Relaxed structures: Fm-3m PbTe(100) on R-3 Y6WO12(11-20)

5 cells of PbTe(100) on 2 of Y6WO12(11-20), with [001] along [1-10-1]; the film is strained by +1.5% and −2.8% in the plane and +0.3% along its normal. The learned potential PET-MAD placed the film on the substrate, for up to three pairs of terminations. DFT then relaxed up to 6 Å on each side of the interface, with the rest of the substrate held and the rest of the film rigid, and the same atoms of each slab alone.

The interface (96 O, 35 Pb, 35 Te, 8 W and 48 Y atoms), relaxed in r2SCAN+rVV10:
222
Lattice="6.4185 0 0 2.5511 16.278 0 0 0 53.76" pbc="T T F"
Y 4.058 0.94 6.517
O 1.242 7.071 6.511
Y 2.125 9.079 6.517
O 5.726 15.21 6.511
O 5.062 2.821 7.236
O 3.128 10.96 7.236
O 2.212 1.474 7.258
O 6.696 9.613 7.258
Y 5.689 7.634 7.4
Y 3.756 15.773 7.4
O 4.864 5.542 7.527
O 2.93 13.681 7.527
O 3.515 8.029 7.694
O 8 16.168 7.694
Y 2.58 5.819 7.801
Y 7.065 13.958 7.801
O 0.835 4.333 8.163
O 5.32 12.472 8.163
W 5.476 4.03 8.54
W 3.542 12.169 8.54
O 3.512 3.974 9.114
O 7.997 12.113 9.114
Y 1.96 2.304 9.341
Y 6.445 10.443 9.341
O 1.134 0.105 9.424
O 5.619 8.244 9.424
O 6.051 2.58 9.742
O 2.262 6.584 9.748
O 4.117 10.719 9.742
O 6.747 14.723 9.748
Y 5.442 0.359 10.062
Y 3.508 8.498 10.062
O 5.586 5.128 10.241
O 3.653 13.267 10.241
O 3.431 0.95 10.575
O 1.497 9.089 10.575
Y 6.74 7.112 10.893
Y 4.806 15.251 10.893
Y 3.251 5.057 11.14
Y 7.736 13.196 11.14
O 2.039 3.118 11.415
O 6.524 11.257 11.415
O 4.267 7.066 11.845
O 8.752 15.205 11.845
Y 6.444 3.763 11.994
Y 4.51 11.902 11.994
O 1.277 5.663 12.199
O 5.762 13.802 12.199
O 5.856 1.503 12.36
O 3.923 9.642 12.36
Y 3.479 1.859 12.611
Y 7.964 9.998 12.611
O 4.34 3.975 12.664
O 2.406 12.114 12.664
O 1.858 0.17 12.927
O 6.343 8.309 12.927
W 0 0 13.441
W 4.485 8.139 13.441
O 2.627 7.97 13.955
O 7.112 16.108 13.955
O 6.563 4.164 14.218
O 4.63 12.303 14.218
Y 1.006 6.28 14.271
Y 5.49 14.419 14.271
O 5.047 6.636 14.522
O 3.113 14.775 14.522
O 3.208 2.477 14.683
O 7.693 10.616 14.683
Y 4.46 4.377 14.888
Y 2.526 12.515 14.888
O 0.217 1.073 15.036
O 4.702 9.213 15.036
O 2.456 5.013 15.46
O 6.941 13.152 15.46
Y 1.284 3.069 15.718
Y 5.769 11.208 15.718
Y 4.167 1.001 16.032
Y 2.234 9.14 16.032
O 7.481 7.196 16.29
O 5.547 15.335 16.29
O 5.234 2.996 16.714
O 3.3 11.135 16.714
Y 5.477 7.832 16.862
Y 3.543 15.971 16.862
O 2.244 1.593 17.067
O 6.728 9.732 17.067
O 4.889 5.573 17.228
O 2.956 13.712 17.228
Y 2.512 5.929 17.479
O 3.373 8.044 17.532
Y 6.997 14.068 17.479
O 7.858 16.183 17.532
O 0.891 4.239 17.795
O 5.376 12.378 17.795
W 5.452 4.069 18.309
W 3.518 12.209 18.309
O 3.594 3.9 18.823
O 8.079 12.039 18.823
O 1.112 0.095 19.086
Y 1.972 2.21 19.139
O 5.596 8.234 19.086
Y 6.457 10.349 19.139
O 6.014 2.566 19.391
O 4.08 10.705 19.391
O 2.241 6.546 19.551
O 6.726 14.685 19.551
Y 5.426 0.307 19.756
Y 3.493 8.446 19.756
O 5.669 5.143 19.905
O 3.735 13.282 19.905
O 1.473 9.088 20.31
O 3.434 0.96 20.372
Y 6.691 7.161 20.589
Y 4.793 15.284 20.612
Y 3.178 5.1 20.875
Y 7.695 13.202 20.876
O 1.984 3.099 21.207
O 6.529 11.271 21.166
O 4.323 7.07 21.463
O 2.436 15.209 21.523
Y 6.394 3.768 21.7
Y 4.513 11.861 21.685
O 1.235 5.639 22
O 3.875 9.636 21.968
O 5.773 13.791 21.994
O 5.851 1.499 22.142
Y 3.466 1.813 22.437
O 4.274 3.969 22.366
Y 1.557 9.92 22.376
O 2.417 12.119 22.367
O 6.372 8.267 22.616
O 1.933 0.088 22.684
W 4.398 8.174 23.153
W 8.959 16.253 23.161
O 2.616 7.86 23.506
O 7.222 15.883 23.611
Y 7.257 6.452 23.921
O 4.651 12.247 23.949
O 6.354 4.205 23.994
Y 5.507 14.402 24.011
O 4.994 6.643 24.127
O 3.189 14.728 24.298
O 7.758 10.645 24.434
O 3.213 2.618 24.509
Y 4.216 4.593 24.457
O 4.744 9.327 24.534
Y 2.481 12.514 24.486
O 0.354 1.073 24.698
Y 1.284 3.076 25.149
Y 5.896 11.075 25.245
O 2.142 5.213 25.285
O 6.904 13.165 25.311
Pb 3.171 15.917 26.578
Te 3.862 12.412 27.538
Pb 1.54 5.859 27.586
Te 7.274 9.088 27.596
Te 6.69 15.872 27.591
Te 4.613 5.862 27.699
Pb 3.945 9.147 27.73
Pb 7.058 12.926 27.764
Pb 4.285 2.73 27.98
Te 1.05 2.538 28.055
Pb 7.254 9.165 30.79
Pb 4.332 5.977 30.946
Te 4.07 9.198 30.851
Pb 6.969 15.686 30.92
Te 4.327 2.685 31.003
Te 1.099 5.916 30.993
Te 7.104 12.44 31.014
Pb 3.88 12.556 30.987
Te 3.78 15.709 30.964
Pb 1.124 2.678 31.161
Te 1.121 2.681 34.22
Pb 4.33 2.681 34.22
Pb 0.989 5.937 34.22
Te 4.198 5.937 34.22
Pb 4.067 9.192 34.22
Te 7.276 9.192 34.22
Te 3.935 12.448 34.22
Pb 7.144 12.448 34.22
Pb 3.804 15.703 34.22
Te 7.013 15.703 34.22
Pb 1.121 2.681 37.483
Te 4.33 2.681 37.483
Te 0.989 5.937 37.483
Pb 4.198 5.937 37.483
Te 4.067 9.192 37.483
Pb 7.276 9.192 37.483
Pb 3.935 12.448 37.483
Te 7.144 12.448 37.483
Te 3.804 15.703 37.483
Pb 7.013 15.703 37.483
Te 1.121 2.681 40.745
Pb 4.33 2.681 40.745
Pb 0.989 5.937 40.745
Te 4.198 5.937 40.745
Pb 4.067 9.192 40.745
Te 7.276 9.192 40.745
Te 3.935 12.448 40.745
Pb 7.144 12.448 40.745
Pb 3.804 15.703 40.745
Te 7.013 15.703 40.745
Te 4.334 2.67 44.031
Te 0.993 5.925 44.031
Te 4.071 9.181 44.031
Te 7.148 12.437 44.031
Te 3.808 15.692 44.031
Pb 1.125 2.677 44.134
Pb 4.203 5.932 44.134
Pb 7.281 9.188 44.134
Pb 3.94 12.444 44.134
Pb 7.017 15.699 44.134
Pb 4.327 2.692 47.104
Pb 0.986 5.948 47.104
Pb 4.064 9.203 47.104
Pb 7.141 12.459 47.104
Pb 3.801 15.714 47.104
Te 1.121 2.676 47.262
Te 4.198 5.931 47.262
Te 7.276 9.187 47.262
Te 3.935 12.443 47.262
Te 7.013 15.698 47.262

The strained slab of Fm-3m PbTe(100) alone (35 Pb and 35 Te atoms), relaxed in r2SCAN+rVV10:
70
Lattice="6.4185 0 0 2.5511 16.278 0 0 0 33.6" pbc="T T F"
Te 1.116 2.653 7.019
Te 4.191 5.908 7.026
Te 7.277 9.165 7.027
Te 3.926 12.421 7.027
Te 7.012 15.673 7.026
Pb 4.303 2.725 7.178
Pb 0.957 5.981 7.181
Pb 4.043 9.236 7.186
Pb 7.114 12.486 7.18
Pb 3.777 15.742 7.183
Pb 1.109 2.661 10.153
Pb 4.185 5.924 10.157
Pb 7.265 9.177 10.161
Pb 3.925 12.432 10.157
Pb 7.006 15.69 10.16
Te 4.319 2.656 10.255
Te 0.978 5.91 10.256
Te 4.056 9.165 10.26
Te 7.135 12.421 10.255
Te 3.797 15.673 10.258
Te 1.106 2.677 13.54
Pb 4.315 2.677 13.54
Pb 0.974 5.932 13.54
Te 4.183 5.932 13.54
Pb 4.052 9.188 13.54
Te 7.261 9.188 13.54
Te 3.92 12.444 13.54
Pb 7.129 12.444 13.54
Pb 3.788 15.699 13.54
Te 6.998 15.699 13.54
Pb 1.106 2.677 16.802
Te 4.315 2.677 16.802
Te 0.974 5.932 16.802
Pb 4.183 5.932 16.802
Te 4.052 9.188 16.802
Pb 7.261 9.188 16.802
Pb 3.92 12.444 16.802
Te 7.129 12.444 16.802
Te 3.788 15.699 16.802
Pb 6.998 15.699 16.802
Te 1.106 2.677 20.065
Pb 4.315 2.677 20.065
Pb 0.974 5.932 20.065
Te 4.183 5.932 20.065
Pb 4.052 9.188 20.065
Te 7.261 9.188 20.065
Te 3.92 12.444 20.065
Pb 7.129 12.444 20.065
Pb 3.788 15.699 20.065
Te 6.998 15.699 20.065
Te 4.319 2.665 23.35
Te 0.978 5.921 23.35
Te 4.056 9.177 23.35
Te 7.133 12.432 23.35
Te 3.793 15.688 23.35
Pb 1.11 2.672 23.453
Pb 4.188 5.928 23.453
Pb 7.266 9.184 23.453
Pb 3.925 12.439 23.453
Pb 7.002 15.695 23.453
Pb 4.312 2.688 26.423
Pb 0.971 5.943 26.423
Pb 4.049 9.199 26.423
Pb 7.126 12.455 26.423
Pb 3.786 15.71 26.423
Te 1.106 2.671 26.581
Te 4.183 5.927 26.581
Te 7.261 9.183 26.581
Te 3.92 12.438 26.581
Te 6.998 15.694 26.581
